Relaxed structures from a DFT study of these cases:
- a 2-atom Sn cluster on Ru(0001)
- a single Sn adatom on Ru(0001)
- a 3-atom Sn cluster on Ru(0001)
- a 4-atom Sn cluster on Ru(0001)
- a 5-atom Sn cluster on Ru(0001)
- a 6-atom Sn cluster on Ru(0001)

They can include metastable forms and reference structures, such as a clean host or a free molecule. Learned potentials proposed many of the starting structures, and made any amorphous part.

A slab (Ru64Sn3), relaxed in PBEsol with the first 32 atoms held:
67
Lattice="10.7644 0 0 5.3822 9.3222 0 0 0 24.8492" pbc="T T F"
Ru 0 0 1.996
Ru 2.692 0 1.996
Ru 5.382 0 1.996
Ru 8.073 0 1.996
Ru 1.345 2.33 1.996
Ru 4.037 2.33 1.996
Ru 6.728 2.33 1.996
Ru 9.419 2.33 1.996
Ru 2.692 4.662 1.996
Ru 5.382 4.662 1.996
Ru 8.073 4.662 1.996
Ru 10.764 4.662 1.996
Ru 4.037 6.992 1.996
Ru 6.728 6.992 1.996
Ru 9.419 6.992 1.996
Ru 12.11 6.992 1.996
Ru 2.692 1.554 4.119
Ru 5.382 1.554 4.119
Ru 8.073 1.554 4.119
Ru 10.764 1.554 4.119
Ru 4.037 3.884 4.119
Ru 6.728 3.884 4.119
Ru 9.419 3.884 4.119
Ru 12.11 3.884 4.119
Ru 5.382 6.215 4.119
Ru 8.073 6.215 4.119
Ru 10.764 6.215 4.119
Ru 13.456 6.215 4.119
Ru 6.728 8.546 4.119
Ru 9.419 8.546 4.119
Ru 12.11 8.546 4.119
Ru 14.801 8.546 4.119
Ru 2.701 0.006 6.233
Ru 5.385 0.007 6.25
Ru 8.069 0.006 6.233
Ru 1.354 2.33 6.229
Ru 4.044 2.33 6.25
Ru 6.726 2.33 6.249
Ru 9.416 2.329 6.229
Ru 2.699 4.659 6.228
Ru 5.385 4.654 6.232
Ru 8.07 4.66 6.229
Ru 10.768 4.663 6.228
Ru 4.042 6.995 6.229
Ru 6.728 6.995 6.229
Ru 9.422 7 6.229
Ru 12.112 7 6.229
Ru 5.385 9.321 6.229
Ru 2.695 1.56 8.294
Ru 5.384 1.555 8.297
Ru 8.074 1.561 8.293
Ru 10.766 1.608 8.3
Ru 4.035 3.882 8.293
Ru 6.734 3.882 8.293
Ru 9.419 3.885 8.284
Ru 12.115 3.885 8.284
Ru 5.384 6.187 8.34
Ru 8.122 6.189 8.3
Ru 10.767 6.219 8.284
Ru 13.412 6.19 8.3
Ru 9.426 8.546 8.294
Ru 12.107 8.545 8.293
Ru 6.756 8.562 8.34
Ru 14.778 8.563 8.34
Sn 10.771 0.251 10.576
Sn 6.944 6.866 10.575
Sn 14.585 6.872 10.575

A slab (Ru64Sn4), relaxed in r2SCAN+rVV10 with the first 32 atoms held:
68
Lattice="10.7864 0 0 5.3932 9.3413 0 0 0 24.9" pbc="T T F"
Ru 0 0 2
Ru 2.697 0 2
Ru 5.393 0 2
Ru 8.09 0 2
Ru 1.348 2.335 2
Ru 4.045 2.335 2
Ru 6.742 2.335 2
Ru 9.438 2.335 2
Ru 2.697 4.671 2
Ru 5.393 4.671 2
Ru 8.09 4.671 2
Ru 10.786 4.671 2
Ru 4.045 7.006 2
Ru 6.742 7.006 2
Ru 9.438 7.006 2
Ru 12.135 7.006 2
Ru 2.697 1.557 4.127
Ru 5.393 1.557 4.127
Ru 8.09 1.557 4.127
Ru 10.786 1.557 4.127
Ru 4.045 3.892 4.127
Ru 6.742 3.892 4.127
Ru 9.438 3.892 4.127
Ru 12.135 3.892 4.127
Ru 5.393 6.228 4.127
Ru 8.09 6.228 4.127
Ru 10.786 6.228 4.127
Ru 13.483 6.228 4.127
Ru 6.742 8.563 4.127
Ru 9.438 8.563 4.127
Ru 12.135 8.563 4.127
Ru 14.831 8.563 4.127
Ru 0.001 0.001 6.24
Ru 8.088 0.001 6.24
Ru 1.352 2.329 6.242
Ru 6.738 2.329 6.242
Ru 2.699 4.665 6.229
Ru 5.392 4.665 6.229
Ru 8.091 4.673 6.246
Ru 10.785 4.673 6.245
Ru 4.045 7.008 6.227
Ru 6.749 7.008 6.241
Ru 12.127 7.008 6.241
Ru 8.092 9.34 6.242
Ru 10.784 9.34 6.242
Ru 4.045 2.332 6.255
Ru 9.438 2.335 6.256
Ru 9.438 7.015 6.261
Ru 2.7 1.555 8.305
Ru 5.39 1.555 8.305
Ru 8.093 1.566 8.307
Ru 10.784 1.566 8.307
Ru 6.783 3.858 8.322
Ru 9.438 3.895 8.31
Ru 12.094 3.858 8.322
Ru 5.401 6.239 8.327
Ru 8.107 6.223 8.313
Ru 10.769 6.223 8.313
Ru 13.475 6.24 8.327
Ru 14.831 8.536 8.341
Ru 6.756 8.583 8.323
Ru 9.438 8.561 8.307
Ru 12.12 8.583 8.323
Ru 4.045 3.886 8.351
Sn 5.589 4.612 10.593
Sn 13.288 4.612 10.594
Sn 5.584 7.811 10.61
Sn 13.292 7.812 10.61

A slab (Ru64Sn4), relaxed in r2SCAN+rVV10 with the first 32 atoms held:
68
Lattice="10.7864 0 0 5.3932 9.3413 0 0 0 24.9" pbc="T T F"
Ru 0 0 2
Ru 2.697 0 2
Ru 5.393 0 2
Ru 8.09 0 2
Ru 1.348 2.335 2
Ru 4.045 2.335 2
Ru 6.742 2.335 2
Ru 9.438 2.335 2
Ru 2.697 4.671 2
Ru 5.393 4.671 2
Ru 8.09 4.671 2
Ru 10.786 4.671 2
Ru 4.045 7.006 2
Ru 6.742 7.006 2
Ru 9.438 7.006 2
Ru 12.135 7.006 2
Ru 2.697 1.557 4.127
Ru 5.393 1.557 4.127
Ru 8.09 1.557 4.127
Ru 10.786 1.557 4.127
Ru 4.045 3.892 4.127
Ru 6.742 3.892 4.127
Ru 9.438 3.892 4.127
Ru 12.135 3.892 4.127
Ru 5.393 6.228 4.127
Ru 8.09 6.228 4.127
Ru 10.786 6.228 4.127
Ru 13.483 6.228 4.127
Ru 6.742 8.563 4.127
Ru 9.438 8.563 4.127
Ru 12.135 8.563 4.127
Ru 14.831 8.563 4.127
Ru 0.01 0.006 6.239
Ru 2.686 0.006 6.239
Ru 5.395 0.001 6.236
Ru 8.088 0.001 6.236
Ru 4.041 2.337 6.248
Ru 6.741 2.334 6.236
Ru 9.441 2.337 6.248
Ru 5.382 4.676 6.239
Ru 8.1 4.677 6.239
Ru 4.044 6.994 6.239
Ru 6.742 7.006 6.236
Ru 9.438 6.994 6.239
Ru 12.135 7.002 6.248
Ru 12.134 2.342 6.265
Ru 10.792 4.667 6.265
Ru 13.477 4.667 6.264
Ru 2.685 1.559 8.307
Ru 10.798 1.559 8.308
Ru 4.037 3.901 8.307
Ru 6.741 3.941 8.302
Ru 9.446 3.901 8.307
Ru 12.134 3.892 8.312
Ru 5.395 6.229 8.299
Ru 8.089 6.228 8.299
Ru 10.782 6.217 8.307
Ru 13.487 6.217 8.307
Ru 9.395 8.539 8.302
Ru 14.873 8.538 8.302
Ru 6.742 8.562 8.299
Ru 5.382 1.563 8.352
Ru 8.1 1.563 8.352
Ru 12.135 8.55 8.352
Sn 6.74 2.656 10.551
Sn 10.512 9.177 10.551
Sn 13.763 9.185 10.551
Sn 6.741 0.779 12.798

A slab (Ru64Sn4), relaxed in r2SCAN+rVV10 with the first 32 atoms held:
68
Lattice="10.7864 0 0 5.3932 9.3413 0 0 0 24.9" pbc="T T F"
Ru 0 0 2
Ru 2.697 0 2
Ru 5.393 0 2
Ru 8.09 0 2
Ru 1.348 2.335 2
Ru 4.045 2.335 2
Ru 6.742 2.335 2
Ru 9.438 2.335 2
Ru 2.697 4.671 2
Ru 5.393 4.671 2
Ru 8.09 4.671 2
Ru 10.786 4.671 2
Ru 4.045 7.006 2
Ru 6.742 7.006 2
Ru 9.438 7.006 2
Ru 12.135 7.006 2
Ru 2.697 1.557 4.127
Ru 5.393 1.557 4.127
Ru 8.09 1.557 4.127
Ru 10.786 1.557 4.127
Ru 4.045 3.892 4.127
Ru 6.742 3.892 4.127
Ru 9.438 3.892 4.127
Ru 12.135 3.892 4.127
Ru 5.393 6.228 4.127
Ru 8.09 6.228 4.127
Ru 10.786 6.228 4.127
Ru 13.483 6.228 4.127
Ru 6.742 8.563 4.127
Ru 9.438 8.563 4.127
Ru 12.135 8.563 4.127
Ru 14.831 8.563 4.127
Ru 4.041 2.335 6.232
Ru 6.744 2.337 6.241
Ru 9.446 2.335 6.232
Ru 5.394 4.678 6.232
Ru 8.093 4.678 6.232
Ru 10.796 4.677 6.235
Ru 13.477 4.676 6.235
Ru 12.136 6.998 6.235
Ru 10.784 9.339 6.232
Ru 13.489 9.339 6.232
Ru 2.7 0.002 6.263
Ru 10.787 0.002 6.263
Ru 1.35 2.335 6.257
Ru 4.049 7.008 6.257
Ru 6.744 7.005 6.263
Ru 9.438 7.008 6.257
Ru 2.684 1.548 8.313
Ru 5.379 1.549 8.341
Ru 8.107 1.549 8.341
Ru 10.802 1.549 8.314
Ru 4.02 3.909 8.303
Ru 6.743 3.912 8.341
Ru 9.466 3.909 8.303
Ru 12.136 3.893 8.295
Ru 5.396 6.245 8.314
Ru 8.09 6.245 8.314
Ru 10.787 6.229 8.295
Ru 13.485 6.229 8.295
Ru 12.136 8.533 8.303
Ru 6.744 8.564 8.31
Ru 9.425 8.557 8.314
Ru 14.847 8.556 8.314
Sn 6.743 0.472 10.556
Sn 5.129 3.269 10.556
Sn 8.358 3.269 10.556
Sn 6.743 2.337 12.814

A slab (Ru64Sn4), relaxed in RPBE with the first 32 atoms held:
68
Lattice="10.9376 0 0 5.4688 9.4723 0 0 0 25.2491" pbc="T T F"
Ru 0 0 2.028
Ru 2.735 0 2.028
Ru 5.469 0 2.028
Ru 8.203 0 2.028
Ru 1.367 2.368 2.028
Ru 4.102 2.368 2.028
Ru 6.837 2.368 2.028
Ru 9.57 2.368 2.028
Ru 2.735 4.737 2.028
Ru 5.469 4.737 2.028
Ru 8.203 4.737 2.028
Ru 10.937 4.737 2.028
Ru 4.102 7.104 2.028
Ru 6.836 7.104 2.028
Ru 9.57 7.104 2.028
Ru 12.305 7.104 2.028
Ru 2.735 1.579 4.185
Ru 5.469 1.579 4.185
Ru 8.203 1.579 4.185
Ru 10.937 1.579 4.185
Ru 4.102 3.947 4.185
Ru 6.836 3.947 4.185
Ru 9.57 3.947 4.185
Ru 12.305 3.947 4.185
Ru 5.469 6.315 4.185
Ru 8.203 6.315 4.185
Ru 10.937 6.315 4.185
Ru 13.672 6.315 4.185
Ru 6.837 8.683 4.185
Ru 9.57 8.683 4.185
Ru 12.305 8.683 4.185
Ru 15.039 8.683 4.185
Ru 0.001 0.001 6.325
Ru 8.202 0.001 6.325
Ru 1.371 2.362 6.328
Ru 4.102 2.366 6.341
Ru 6.832 2.362 6.328
Ru 9.57 2.368 6.34
Ru 2.736 4.732 6.316
Ru 5.467 4.732 6.316
Ru 8.205 4.739 6.33
Ru 10.936 4.739 6.33
Ru 4.102 7.105 6.316
Ru 6.842 7.106 6.329
Ru 9.57 7.113 6.346
Ru 12.299 7.106 6.329
Ru 8.205 9.471 6.327
Ru 10.936 9.47 6.327
Ru 2.736 1.577 8.417
Ru 5.467 1.577 8.416
Ru 8.205 1.589 8.418
Ru 10.936 1.589 8.418
Ru 6.878 3.912 8.431
Ru 12.263 3.912 8.431
Ru 9.57 3.95 8.419
Ru 8.221 6.309 8.425
Ru 10.92 6.309 8.425
Ru 6.848 8.704 8.432
Ru 9.57 8.68 8.417
Ru 12.292 8.703 8.433
Ru 4.102 3.942 8.467
Ru 5.476 6.328 8.451
Ru 13.665 6.328 8.451
Ru 15.039 8.654 8.458
Sn 5.681 4.653 10.759
Sn 13.461 4.654 10.759
Sn 5.678 7.939 10.777
Sn 13.463 7.939 10.778

A slab (Ru64Sn4), relaxed in PBEsol with the first 32 atoms held:
68
Lattice="10.7644 0 0 5.3822 9.3222 0 0 0 24.8492" pbc="T T F"
Ru 0 0 1.996
Ru 2.692 0 1.996
Ru 5.382 0 1.996
Ru 8.073 0 1.996
Ru 1.345 2.33 1.996
Ru 4.037 2.33 1.996
Ru 6.728 2.33 1.996
Ru 9.419 2.33 1.996
Ru 2.692 4.662 1.996
Ru 5.382 4.662 1.996
Ru 8.073 4.662 1.996
Ru 10.764 4.662 1.996
Ru 4.037 6.992 1.996
Ru 6.728 6.992 1.996
Ru 9.419 6.992 1.996
Ru 12.11 6.992 1.996
Ru 2.692 1.554 4.119
Ru 5.382 1.554 4.119
Ru 8.073 1.554 4.119
Ru 10.764 1.554 4.119
Ru 4.037 3.884 4.119
Ru 6.728 3.884 4.119
Ru 9.419 3.884 4.119
Ru 12.11 3.884 4.119
Ru 5.382 6.215 4.119
Ru 8.073 6.215 4.119
Ru 10.764 6.215 4.119
Ru 13.456 6.215 4.119
Ru 6.728 8.546 4.119
Ru 9.419 8.546 4.119
Ru 12.11 8.546 4.119
Ru 14.801 8.546 4.119
Ru 0.001 0.001 6.228
Ru 8.072 0.001 6.228
Ru 1.349 2.324 6.23
Ru 4.037 2.328 6.242
Ru 6.724 2.324 6.23
Ru 9.419 2.33 6.244
Ru 2.693 4.655 6.216
Ru 5.381 4.655 6.216
Ru 8.075 4.663 6.233
Ru 10.763 4.664 6.233
Ru 6.735 6.994 6.229
Ru 9.419 7 6.249
Ru 12.102 6.994 6.229
Ru 14.801 6.994 6.214
Ru 8.075 9.321 6.229
Ru 10.762 9.321 6.229
Ru 2.694 1.552 8.29
Ru 5.379 1.552 8.29
Ru 8.076 1.563 8.292
Ru 10.762 1.563 8.292
Ru 12.069 3.85 8.307
Ru 4.037 3.879 8.336
Ru 6.769 3.85 8.307
Ru 9.419 3.887 8.295
Ru 5.389 6.227 8.312
Ru 8.091 6.21 8.298
Ru 10.747 6.21 8.298
Ru 13.448 6.227 8.312
Ru 9.419 8.543 8.293
Ru 14.801 8.518 8.326
Ru 6.743 8.566 8.309
Ru 12.095 8.566 8.308
Sn 5.577 4.603 10.574
Sn 13.261 4.603 10.574
Sn 5.573 7.795 10.59
Sn 13.264 7.796 10.59

A slab (Ru64Sn4), relaxed in RPBE with the first 32 atoms held:
68
Lattice="10.9376 0 0 5.4688 9.4723 0 0 0 25.2491" pbc="T T F"
Ru 0 0 2.028
Ru 2.735 0 2.028
Ru 5.469 0 2.028
Ru 8.203 0 2.028
Ru 1.367 2.368 2.028
Ru 4.102 2.368 2.028
Ru 6.837 2.368 2.028
Ru 9.57 2.368 2.028
Ru 2.735 4.737 2.028
Ru 5.469 4.737 2.028
Ru 8.203 4.737 2.028
Ru 10.937 4.737 2.028
Ru 4.102 7.104 2.028
Ru 6.836 7.104 2.028
Ru 9.57 7.104 2.028
Ru 12.305 7.104 2.028
Ru 2.735 1.579 4.185
Ru 5.469 1.579 4.185
Ru 8.203 1.579 4.185
Ru 10.937 1.579 4.185
Ru 4.102 3.947 4.185
Ru 6.836 3.947 4.185
Ru 9.57 3.947 4.185
Ru 12.305 3.947 4.185
Ru 5.469 6.315 4.185
Ru 8.203 6.315 4.185
Ru 10.937 6.315 4.185
Ru 13.672 6.315 4.185
Ru 6.837 8.683 4.185
Ru 9.57 8.683 4.185
Ru 12.305 8.683 4.185
Ru 15.039 8.683 4.185
Ru 0.011 0.006 6.326
Ru 2.724 0.006 6.326
Ru 5.471 0.002 6.322
Ru 8.201 0.002 6.322
Ru 4.099 2.37 6.335
Ru 6.836 2.365 6.322
Ru 9.573 2.37 6.335
Ru 5.458 4.743 6.326
Ru 8.214 4.743 6.326
Ru 4.102 7.092 6.326
Ru 6.836 7.104 6.322
Ru 9.57 7.092 6.326
Ru 12.305 7.101 6.335
Ru 12.305 2.374 6.351
Ru 10.943 4.733 6.35
Ru 13.667 4.733 6.35
Ru 2.721 1.581 8.419
Ru 10.951 1.581 8.419
Ru 12.305 3.947 8.422
Ru 4.093 3.957 8.419
Ru 6.836 3.993 8.417
Ru 9.579 3.957 8.419
Ru 5.471 6.316 8.411
Ru 8.202 6.316 8.411
Ru 10.933 6.303 8.419
Ru 13.677 6.303 8.419
Ru 6.836 8.681 8.411
Ru 9.531 8.66 8.417
Ru 15.079 8.66 8.417
Ru 5.46 1.584 8.467
Ru 8.212 1.584 8.468
Ru 12.305 8.673 8.468
Sn 6.834 2.704 10.715
Sn 10.649 9.302 10.715
Sn 13.964 9.307 10.716
Sn 6.835 0.79 13.013

A slab (Ru64Sn4), relaxed in PBEsol with the first 32 atoms held:
68
Lattice="10.7644 0 0 5.3822 9.3222 0 0 0 24.8492" pbc="T T F"
Ru 0 0 1.996
Ru 2.692 0 1.996
Ru 5.382 0 1.996
Ru 8.073 0 1.996
Ru 1.345 2.33 1.996
Ru 4.037 2.33 1.996
Ru 6.728 2.33 1.996
Ru 9.419 2.33 1.996
Ru 2.692 4.662 1.996
Ru 5.382 4.662 1.996
Ru 8.073 4.662 1.996
Ru 10.764 4.662 1.996
Ru 4.037 6.992 1.996
Ru 6.728 6.992 1.996
Ru 9.419 6.992 1.996
Ru 12.11 6.992 1.996
Ru 2.692 1.554 4.119
Ru 5.382 1.554 4.119
Ru 8.073 1.554 4.119
Ru 10.764 1.554 4.119
Ru 4.037 3.884 4.119
Ru 6.728 3.884 4.119
Ru 9.419 3.884 4.119
Ru 12.11 3.884 4.119
Ru 5.382 6.215 4.119
Ru 8.073 6.215 4.119
Ru 10.764 6.215 4.119
Ru 13.456 6.215 4.119
Ru 6.728 8.546 4.119
Ru 9.419 8.546 4.119
Ru 12.11 8.546 4.119
Ru 14.801 8.546 4.119
Ru 0.01 0.006 6.226
Ru 2.68 0.006 6.227
Ru 5.384 0.001 6.224
Ru 8.072 0.001 6.224
Ru 4.033 2.333 6.236
Ru 6.728 2.329 6.224
Ru 9.422 2.333 6.236
Ru 5.371 4.667 6.227
Ru 8.084 4.667 6.226
Ru 4.036 6.98 6.227
Ru 6.728 6.992 6.224
Ru 9.419 6.979 6.227
Ru 12.11 6.987 6.236
Ru 12.11 2.337 6.252
Ru 10.77 4.658 6.252
Ru 13.449 4.658 6.252
Ru 2.68 1.556 8.292
Ru 5.371 1.56 8.337
Ru 8.084 1.56 8.337
Ru 10.776 1.556 8.293
Ru 4.029 3.893 8.292
Ru 6.727 3.933 8.287
Ru 9.427 3.893 8.292
Ru 12.11 3.884 8.297
Ru 5.384 6.216 8.284
Ru 8.073 6.215 8.284
Ru 10.76 6.204 8.292
Ru 13.46 6.204 8.292
Ru 6.728 8.545 8.284
Ru 9.376 8.521 8.287
Ru 12.111 8.533 8.337
Ru 14.843 8.521 8.287
Sn 6.726 2.65 10.531
Sn 10.491 9.159 10.531
Sn 13.735 9.166 10.532
Sn 6.728 0.777 12.774

A slab (Ru64Sn5), relaxed in r2SCAN+rVV10 with the first 32 atoms held:
69
Lattice="10.7864 0 0 5.3932 9.3413 0 0 0 24.9" pbc="T T F"
Ru 0 0 2
Ru 2.697 0 2
Ru 5.393 0 2
Ru 8.09 0 2
Ru 1.348 2.335 2
Ru 4.045 2.335 2
Ru 6.742 2.335 2
Ru 9.438 2.335 2
Ru 2.697 4.671 2
Ru 5.393 4.671 2
Ru 8.09 4.671 2
Ru 10.786 4.671 2
Ru 4.045 7.006 2
Ru 6.742 7.006 2
Ru 9.438 7.006 2
Ru 12.135 7.006 2
Ru 2.697 1.557 4.127
Ru 5.393 1.557 4.127
Ru 8.09 1.557 4.127
Ru 10.786 1.557 4.127
Ru 4.045 3.892 4.127
Ru 6.742 3.892 4.127
Ru 9.438 3.892 4.127
Ru 12.135 3.892 4.127
Ru 5.393 6.228 4.127
Ru 8.09 6.228 4.127
Ru 10.786 6.228 4.127
Ru 13.483 6.228 4.127
Ru 6.742 8.563 4.127
Ru 9.438 8.563 4.127
Ru 12.135 8.563 4.127
Ru 14.831 8.563 4.127
Ru 5.4 0.002 6.248
Ru 10.784 0.005 6.24
Ru 4.049 2.336 6.219
Ru 6.744 2.336 6.24
Ru 9.439 2.335 6.24
Ru 12.133 2.336 6.242
Ru 5.393 4.662 6.24
Ru 10.78 4.665 6.242
Ru 6.752 7.005 6.215
Ru 9.438 7.003 6.231
Ru 12.134 7.011 6.223
Ru 14.83 7.007 6.244
Ru 8.091 9.339 6.228
Ru 8.09 0.008 6.26
Ru 2.701 4.666 6.252
Ru 8.096 4.67 6.256
Ru 2.696 1.53 8.335
Ru 5.41 1.58 8.32
Ru 8.09 1.555 8.304
Ru 10.771 1.576 8.323
Ru 4.055 3.881 8.343
Ru 6.751 3.881 8.311
Ru 9.435 3.891 8.306
Ru 12.133 3.9 8.304
Ru 5.38 6.208 8.314
Ru 10.831 6.193 8.314
Ru 13.474 6.253 8.332
Ru 6.731 8.575 8.323
Ru 9.448 8.573 8.337
Ru 12.154 8.558 8.313
Ru 14.812 8.566 8.315
Ru 8.093 6.221 8.354
Sn 1.166 0.835 10.61
Sn 4.239 0.835 10.613
Sn 3.976 5.425 10.588
Sn 9.708 6.95 10.606
Sn 6.644 7.007 10.603

A slab (Ru64Sn5), relaxed in r2SCAN+rVV10 with the first 32 atoms held:
69
Lattice="10.7864 0 0 5.3932 9.3413 0 0 0 24.9" pbc="T T F"
Ru 0 0 2
Ru 2.697 0 2
Ru 5.393 0 2
Ru 8.09 0 2
Ru 1.348 2.335 2
Ru 4.045 2.335 2
Ru 6.742 2.335 2
Ru 9.438 2.335 2
Ru 2.697 4.671 2
Ru 5.393 4.671 2
Ru 8.09 4.671 2
Ru 10.786 4.671 2
Ru 4.045 7.006 2
Ru 6.742 7.006 2
Ru 9.438 7.006 2
Ru 12.135 7.006 2
Ru 2.697 1.557 4.127
Ru 5.393 1.557 4.127
Ru 8.09 1.557 4.127
Ru 10.786 1.557 4.127
Ru 4.045 3.892 4.127
Ru 6.742 3.892 4.127
Ru 9.438 3.892 4.127
Ru 12.135 3.892 4.127
Ru 5.393 6.228 4.127
Ru 8.09 6.228 4.127
Ru 10.786 6.228 4.127
Ru 13.483 6.228 4.127
Ru 6.742 8.563 4.127
Ru 9.438 8.563 4.127
Ru 12.135 8.563 4.127
Ru 14.831 8.563 4.127
Ru 5.398 -0.001 6.247
Ru 8.085 -0.001 6.246
Ru 1.348 2.336 6.244
Ru 4.031 2.329 6.248
Ru 6.741 2.338 6.223
Ru 9.452 2.329 6.248
Ru 2.696 4.662 6.244
Ru 5.391 4.67 6.244
Ru 8.092 4.67 6.245
Ru 10.787 4.662 6.244
Ru 4.048 7.009 6.233
Ru 6.741 7.01 6.23
Ru 9.435 7.01 6.233
Ru 12.135 7.016 6.216
Ru 0.001 0.001 6.257
Ru 2.696 0.001 6.257
Ru 2.694 1.554 8.314
Ru 5.385 1.613 8.31
Ru 8.097 1.612 8.31
Ru 10.789 1.554 8.314
Ru 4.054 3.883 8.308
Ru 6.742 3.891 8.305
Ru 9.429 3.884 8.308
Ru 12.135 3.866 8.324
Ru 5.44 6.205 8.325
Ru 8.043 6.206 8.325
Ru 10.824 6.224 8.321
Ru 13.445 6.225 8.321
Ru 6.741 8.569 8.309
Ru 9.429 8.551 8.337
Ru 14.84 8.551 8.337
Ru 12.135 8.575 8.379
Sn 5.199 0.264 10.613
Sn 8.29 0.268 10.614
Sn 12.136 5.319 10.601
Sn 4.146 6.832 10.592
Sn 9.339 6.829 10.592

A slab (Ru64Sn5), relaxed in r2SCAN+rVV10 with the first 32 atoms held:
69
Lattice="10.7864 0 0 5.3932 9.3413 0 0 0 24.9" pbc="T T F"
Ru 0 0 2
Ru 2.697 0 2
Ru 5.393 0 2
Ru 8.09 0 2
Ru 1.348 2.335 2
Ru 4.045 2.335 2
Ru 6.742 2.335 2
Ru 9.438 2.335 2
Ru 2.697 4.671 2
Ru 5.393 4.671 2
Ru 8.09 4.671 2
Ru 10.786 4.671 2
Ru 4.045 7.006 2
Ru 6.742 7.006 2
Ru 9.438 7.006 2
Ru 12.135 7.006 2
Ru 2.697 1.557 4.127
Ru 5.393 1.557 4.127
Ru 8.09 1.557 4.127
Ru 10.786 1.557 4.127
Ru 4.045 3.892 4.127
Ru 6.742 3.892 4.127
Ru 9.438 3.892 4.127
Ru 12.135 3.892 4.127
Ru 5.393 6.228 4.127
Ru 8.09 6.228 4.127
Ru 10.786 6.228 4.127
Ru 13.483 6.228 4.127
Ru 6.742 8.563 4.127
Ru 9.438 8.563 4.127
Ru 12.135 8.563 4.127
Ru 14.831 8.563 4.127
Ru 0.003 0.001 6.228
Ru 2.703 0.004 6.241
Ru 5.386 0.007 6.245
Ru 8.084 0.003 6.231
Ru 4.049 2.342 6.244
Ru 9.435 2.343 6.231
Ru 12.137 2.342 6.241
Ru 5.392 4.668 6.243
Ru 8.082 4.677 6.245
Ru 10.792 4.675 6.247
Ru 6.744 7.002 6.241
Ru 12.136 7.003 6.247
Ru 14.828 7.005 6.241
Ru 6.739 2.339 6.25
Ru 2.703 4.669 6.261
Ru 9.435 7.01 6.254
Ru 2.726 1.573 8.316
Ru 5.393 1.569 8.302
Ru 10.794 1.565 8.319
Ru 4.045 3.894 8.299
Ru 6.733 3.889 8.301
Ru 12.144 3.915 8.313
Ru 9.434 3.951 8.318
Ru 5.396 6.198 8.316
Ru 8.103 6.236 8.309
Ru 10.787 6.229 8.302
Ru 13.469 6.212 8.313
Ru 12.084 8.541 8.319
Ru 6.729 8.572 8.34
Ru 9.44 8.55 8.309
Ru 14.83 8.555 8.319
Ru 8.091 1.558 8.35
Sn 1.51 0.938 10.571
Sn 9.454 2.582 10.563
Sn 5.338 7.566 10.572
Sn 13.28 9.208 10.563
Sn 10.081 0.409 12.619

A slab (Ru64Sn5), relaxed in RPBE with the first 32 atoms held:
69
Lattice="10.9376 0 0 5.4688 9.4723 0 0 0 25.2491" pbc="T T F"
Ru 0 0 2.028
Ru 2.735 0 2.028
Ru 5.469 0 2.028
Ru 8.203 0 2.028
Ru 1.367 2.368 2.028
Ru 4.102 2.368 2.028
Ru 6.837 2.368 2.028
Ru 9.57 2.368 2.028
Ru 2.735 4.737 2.028
Ru 5.469 4.737 2.028
Ru 8.203 4.737 2.028
Ru 10.937 4.737 2.028
Ru 4.102 7.104 2.028
Ru 6.836 7.104 2.028
Ru 9.57 7.104 2.028
Ru 12.305 7.104 2.028
Ru 2.735 1.579 4.185
Ru 5.469 1.579 4.185
Ru 8.203 1.579 4.185
Ru 10.937 1.579 4.185
Ru 4.102 3.947 4.185
Ru 6.836 3.947 4.185
Ru 9.57 3.947 4.185
Ru 12.305 3.947 4.185
Ru 5.469 6.315 4.185
Ru 8.203 6.315 4.185
Ru 10.937 6.315 4.185
Ru 13.672 6.315 4.185
Ru 6.837 8.683 4.185
Ru 9.57 8.683 4.185
Ru 12.305 8.683 4.185
Ru 15.039 8.683 4.185
Ru 5.475 0 6.335
Ru 8.203 0.007 6.345
Ru 10.936 0.004 6.327
Ru 4.104 2.368 6.304
Ru 6.837 2.369 6.326
Ru 9.57 2.367 6.325
Ru 12.304 2.368 6.326
Ru 2.738 4.731 6.335
Ru 5.469 4.729 6.327
Ru 8.209 4.737 6.342
Ru 10.931 4.731 6.326
Ru 6.844 7.104 6.305
Ru 9.568 7.102 6.318
Ru 12.304 7.109 6.309
Ru 15.038 7.105 6.33
Ru 8.203 9.469 6.317
Ru 5.483 1.6 8.43
Ru 8.202 1.576 8.414
Ru 10.924 1.597 8.432
Ru 6.845 3.935 8.423
Ru 9.568 3.944 8.417
Ru 12.302 3.956 8.415
Ru 5.452 6.293 8.437
Ru 10.979 6.281 8.425
Ru 13.663 6.336 8.441
Ru 6.824 8.697 8.445
Ru 12.324 8.676 8.425
Ru 15.019 8.685 8.427
Ru 2.734 1.551 8.454
Ru 4.111 3.938 8.452
Ru 8.207 6.309 8.47
Ru 9.581 8.694 8.459
Sn 1.168 0.868 10.778
Sn 4.306 0.858 10.78
Sn 4.011 5.481 10.755
Sn 9.864 7.036 10.773
Sn 6.737 7.105 10.77
